Relaxed structures: Cmm2 V2MoO8(010) on R-3m KPrS2(10-14)

5 cells of V2MoO8(010) on 2 of KPrS2(10-14), with [201] along [1-210]; the film is strained by +4.2% and −3.1% in the plane and −0.9% along its normal. The learned potential PET-MAD placed the film on the substrate, for up to three pairs of terminations. DFT then relaxed up to 6 Å on each side of the interface, with the rest of the substrate held and the rest of the film rigid, and the same atoms of each slab alone.

The interface (12 K, 15 Mo, 120 O, 12 Pr, 24 S and 30 V atoms), relaxed in r2SCAN+rVV10:
213
Lattice="8.4145 0 0 0 8.7677 0 0 0 60.48" pbc="T T F"
S 0.002 1.022 7.685
S 4.209 1.022 7.685
K 2.106 7.359 7.752
K 6.314 7.359 7.752
Pr 2.103 2.86 7.935
Pr 6.311 2.86 7.935
S -0.001 4.882 7.98
S 4.207 4.882 7.98
S 2.102 3.033 10.742
S 6.31 3.033 10.742
Pr 4.205 5.048 10.844
Pr 8.412 5.048 10.844
K 4.205 0.628 10.857
K 8.413 0.628 10.857
S 2.098 7.008 11.004
S 6.306 7.008 11.004
S 0 5.134 13.77
S 4.207 5.134 13.77
K 2.104 2.711 13.924
K 6.311 2.711 13.924
Pr 2.104 7.095 13.924
Pr 6.311 7.095 13.924
S 0 0.288 14.077
S 4.207 0.288 14.077
S 2.104 7.153 16.803
S 6.311 7.153 16.803
Pr 0 0.346 16.957
Pr 4.207 0.346 16.957
K 0 4.73 16.957
K 4.207 4.73 16.957
S 2.104 2.307 17.111
S 6.311 2.307 17.111
S 4.228 0.412 19.826
S 8.408 0.395 19.83
Pr 2.106 2.389 19.942
Pr 6.327 2.387 20.029
K 6.297 6.75 20.01
K 2.135 6.755 20.02
S 0.005 4.388 20.242
S 4.22 4.32 20.286
S 2.049 2.272 22.688
S 6.391 2.447 22.853
K 4.192 0.013 22.978
Pr 0.122 4.302 23.127
S 2.246 6.313 23.138
K 0.012 8.663 23.102
Pr 4.067 4.146 23.209
S 6.202 6.237 23.442
O 1.782 3.922 25.098
O 0.612 1.05 25.332
O 4.195 2.777 25.29
O 7.919 5.124 25.504
O 3.653 0.054 25.686
V 6.524 6.231 25.737
O 6.257 1.255 25.849
O 4.606 6.127 25.916
O 7.146 7.664 25.904
V 4.612 1.526 26.231
O 1.785 6.313 26.26
V 3.276 7.14 26.258
V 1.006 4.528 26.367
V 7.971 1.433 26.46
O 8.232 3.059 26.853
O 1.891 4.12 27.825
O 6.649 5.811 27.786
O 8.337 0.464 27.896
O 4.679 2.043 27.886
O 3.46 7.501 27.899
Mo 7.024 5.87 29.549
O 5.901 3.975 29.591
O 0.041 4.817 29.618
Mo 0.329 0.61 29.729
O 6.769 1.44 29.68
O 0.935 2.225 29.664
Mo 5.3 2.37 29.729
Mo 1.973 4.166 29.742
O 7.702 7.46 29.675
O 1.787 8.422 29.706
O 4.342 0.446 29.812
O 3.385 3.143 29.807
O 2.596 5.777 29.76
O 5.124 6.617 29.773
Mo 3.705 7.62 29.801
O 8.358 0.481 31.573
O 4.993 2.235 31.573
O 1.627 3.988 31.573
O 6.675 5.742 31.573
O 3.31 7.495 31.573
O 4.146 0.495 33.315
V 0.206 0.742 33.307
O 0.78 2.249 33.315
V 5.254 2.496 33.307
O 5.829 4.003 33.315
V 1.889 4.249 33.307
O 2.463 5.756 33.315
V 6.937 6.003 33.307
O 7.512 7.51 33.315
V 3.571 7.756 33.307
O 6.677 1.45 33.673
O 3.312 3.204 33.673
O 8.36 4.957 33.673
O 4.995 6.711 33.673
O 1.629 8.464 33.673
O 8.36 0.576 35.273
O 4.994 2.329 35.273
O 1.629 4.083 35.273
O 6.677 5.836 35.273
O 3.311 7.59 35.273
O 2.468 1.371 35.629
V 6.946 1.616 35.628
O 7.517 3.125 35.629
V 3.58 3.369 35.628
O 4.151 4.878 35.629
V 0.214 5.123 35.628
O 0.785 6.632 35.629
V 5.263 6.876 35.628
O 5.834 8.386 35.629
V 1.897 8.63 35.628
O 6.673 1.361 37.372
O 3.307 3.114 37.372
O 8.356 4.868 37.372
O 4.99 6.621 37.372
O 1.624 8.375 37.372
O 0.021 0.518 39.232
O 2.552 1.378 39.224
Mo 7.005 1.506 39.222
O 5.07 2.272 39.232
O 7.6 3.131 39.224
Mo 3.639 3.259 39.222
O 1.704 4.026 39.232
O 4.235 4.885 39.224
Mo 0.274 5.013 39.222
O 6.753 5.779 39.232
O 0.869 6.638 39.224
Mo 5.322 6.766 39.222
O 3.387 7.533 39.232
O 5.917 8.392 39.224
Mo 1.956 8.52 39.222
O 6.675 1.358 41.084
O 3.31 3.112 41.084
O 8.358 4.865 41.084
O 4.993 6.619 41.084
O 1.627 8.372 41.084
O 2.463 1.372 42.826
V 6.937 1.619 42.818
O 7.512 3.126 42.826
V 3.571 3.372 42.818
O 4.146 4.879 42.826
V 0.206 5.126 42.818
O 0.78 6.633 42.826
V 5.254 6.879 42.818
O 5.829 8.386 42.826
V 1.889 8.633 42.818
O 8.36 0.574 43.184
O 4.995 2.327 43.184
O 1.629 4.081 43.184
O 6.677 5.834 43.184
O 3.312 7.588 43.184
O 6.677 1.452 44.783
O 3.311 3.206 44.783
O 8.36 4.959 44.783
O 4.994 6.713 44.783
O 1.629 8.466 44.783
O 4.151 0.495 45.14
V 0.214 0.739 45.139
O 0.785 2.248 45.14
V 5.263 2.492 45.139
O 5.834 4.002 45.14
V 1.897 4.246 45.139
O 2.468 5.755 45.14
V 6.946 6 45.139
O 7.517 7.509 45.14
V 3.58 7.753 45.139
O 8.356 0.484 46.883
O 4.99 2.237 46.883
O 1.624 3.991 46.883
O 6.673 5.744 46.883
O 3.307 7.498 46.883
O 4.296 0.498 48.724
Mo 0.309 0.651 48.721
O 6.788 1.415 48.723
O 0.93 2.251 48.724
Mo 5.358 2.404 48.721
O 3.422 3.168 48.723
O 5.979 4.005 48.724
Mo 1.992 4.158 48.721
O 0.056 4.922 48.723
O 2.613 5.758 48.724
Mo 7.041 5.911 48.721
O 5.105 6.675 48.723
O 7.662 7.512 48.724
Mo 3.675 7.665 48.721
O 1.739 8.429 48.723
O 8.34 0.486 50.572
O 4.974 2.24 50.572
O 1.608 3.994 50.572
O 6.657 5.747 50.572
O 3.291 7.501 50.572
V 0.077 0.556 52.313
V 5.126 2.309 52.313
V 1.76 4.063 52.313
V 6.809 5.816 52.313
V 3.443 7.57 52.313
O 3.959 0.325 52.618
O 0.593 2.078 52.618
O 5.642 3.832 52.618
O 2.276 5.585 52.618
O 7.325 7.339 52.618
O 6.435 1.339 52.657
O 3.069 3.092 52.657
O 8.118 4.846 52.657
O 4.752 6.599 52.657
O 1.386 8.353 52.657

The strained slab of Cmm2 V2MoO8(010) alone (15 Mo, 120 O and 30 V atoms), relaxed in r2SCAN+rVV10:
165
Lattice="8.4145 0 0 0 8.7677 0 0 0 40.96" pbc="T T F"
O 1.556 3.747 6.744
O 0.575 0.849 6.758
O 6.329 1.492 6.965
O 4.228 3.151 6.998
O 2.254 6.879 7.103
O 7.87 5.446 7.198
O 4.998 6.473 7.222
O 3.74 0.426 7.33
V 4.776 1.852 7.69
V 3.574 7.483 7.721
V 7.866 1.08 7.815
V 0.62 4.198 7.91
V 6.629 6.436 7.881
O 7.123 7.999 7.933
O 8.045 2.855 8.313
O 5.048 2.187 9.412
O 1.631 4.383 9.412
O 0.072 0.619 9.483
O 6.54 5.844 9.482
O 3.428 7.463 9.459
O 3.448 3.272 11.22
O 4.324 0.58 11.294
Mo 0.379 0.761 11.279
O 6.838 1.51 11.322
O 0.989 2.376 11.267
Mo 5.381 2.463 11.28
O 5.988 4.075 11.257
Mo 2.019 4.273 11.257
O 0.051 4.978 11.312
Mo 7.06 5.998 11.348
O 7.724 7.578 11.264
Mo 3.705 7.738 11.326
O 1.812 8.522 11.318
O 2.644 5.873 11.374
O 5.152 6.768 11.392
O 8.398 0.591 13.151
O 5.032 2.344 13.151
O 1.666 4.098 13.151
O 6.715 5.851 13.151
O 3.349 7.605 13.151
O 4.185 0.605 14.893
V 0.245 0.851 14.885
O 0.82 2.358 14.893
V 5.294 2.605 14.885
O 5.868 4.112 14.893
V 1.928 4.359 14.885
O 2.502 5.866 14.893
V 6.976 6.112 14.885
O 7.551 7.619 14.893
V 3.611 7.866 14.885
O 6.717 1.56 15.251
O 3.351 3.313 15.251
O 8.399 5.067 15.251
O 5.034 6.82 15.251
O 1.668 8.574 15.251
O 8.399 0.685 16.85
O 5.034 2.438 16.85
O 1.668 4.192 16.85
O 6.716 5.946 16.85
O 3.351 7.699 16.85
O 2.507 1.481 17.207
V 6.985 1.725 17.206
O 7.556 3.234 17.207
V 3.619 3.479 17.206
O 4.19 4.988 17.207
V 0.253 5.232 17.206
O 0.824 6.741 17.207
V 5.302 6.986 17.206
O 5.873 8.495 17.207
V 1.936 8.739 17.206
O 6.712 1.47 18.95
O 3.346 3.224 18.95
O 8.395 4.977 18.95
O 5.029 6.731 18.95
O 1.663 8.484 18.95
O 0.061 0.628 20.809
O 2.591 1.487 20.802
Mo 7.044 1.615 20.8
O 5.109 2.381 20.809
O 7.64 3.241 20.802
Mo 3.679 3.369 20.8
O 1.744 4.135 20.809
O 4.274 4.994 20.802
Mo 0.313 5.122 20.8
O 6.792 5.888 20.809
O 0.908 6.748 20.802
Mo 5.362 6.876 20.8
O 3.426 7.642 20.809
O 5.957 8.501 20.802
Mo 1.996 8.629 20.8
O 6.715 1.467 22.662
O 3.349 3.221 22.662
O 8.398 4.974 22.662
O 5.032 6.728 22.662
O 1.666 8.482 22.662
O 2.502 1.482 24.404
V 6.976 1.728 24.395
O 7.551 3.235 24.404
V 3.611 3.482 24.395
O 4.185 4.989 24.404
V 0.245 5.235 24.395
O 0.82 6.742 24.404
V 5.294 6.989 24.395
O 5.868 8.496 24.404
V 1.928 8.742 24.395
O 8.399 0.683 24.762
O 5.034 2.436 24.762
O 1.668 4.19 24.762
O 6.717 5.944 24.762
O 3.351 7.697 24.762
O 6.716 1.562 26.361
O 3.351 3.315 26.361
O 8.399 5.069 26.361
O 5.034 6.822 26.361
O 1.668 8.576 26.361
O 4.19 0.604 26.718
V 0.253 0.848 26.717
O 0.824 2.357 26.718
V 5.302 2.602 26.717
O 5.873 4.111 26.718
V 1.936 4.355 26.717
O 2.507 5.865 26.718
V 6.985 6.109 26.717
O 7.556 7.618 26.718
V 3.619 7.862 26.717
O 8.395 0.593 28.461
O 5.029 2.347 28.461
O 1.663 4.1 28.461
O 6.712 5.854 28.461
O 3.346 7.607 28.461
O 4.335 0.607 30.302
Mo 0.348 0.76 30.299
O 6.827 1.524 30.301
O 0.969 2.361 30.302
Mo 5.397 2.514 30.299
O 3.461 3.277 30.301
O 6.018 4.114 30.302
Mo 2.031 4.267 30.299
O 0.095 5.031 30.301
O 2.652 5.868 30.302
Mo 7.08 6.021 30.299
O 5.144 6.785 30.301
O 7.701 7.621 30.302
Mo 3.714 7.774 30.299
O 1.778 8.538 30.301
O 8.379 0.596 32.15
O 5.013 2.349 32.15
O 1.647 4.103 32.15
O 6.696 5.856 32.15
O 3.33 7.61 32.15
V 0.116 0.665 33.891
V 5.165 2.419 33.891
V 1.799 4.172 33.891
V 6.848 5.926 33.891
V 3.482 7.679 33.891
O 3.998 0.434 34.196
O 6.474 1.448 34.235
O 0.632 2.188 34.196
O 3.108 3.202 34.235
O 5.681 3.941 34.196
O 8.157 4.955 34.235
O 2.315 5.695 34.196
O 4.791 6.709 34.235
O 7.364 7.448 34.196
O 1.426 8.462 34.235
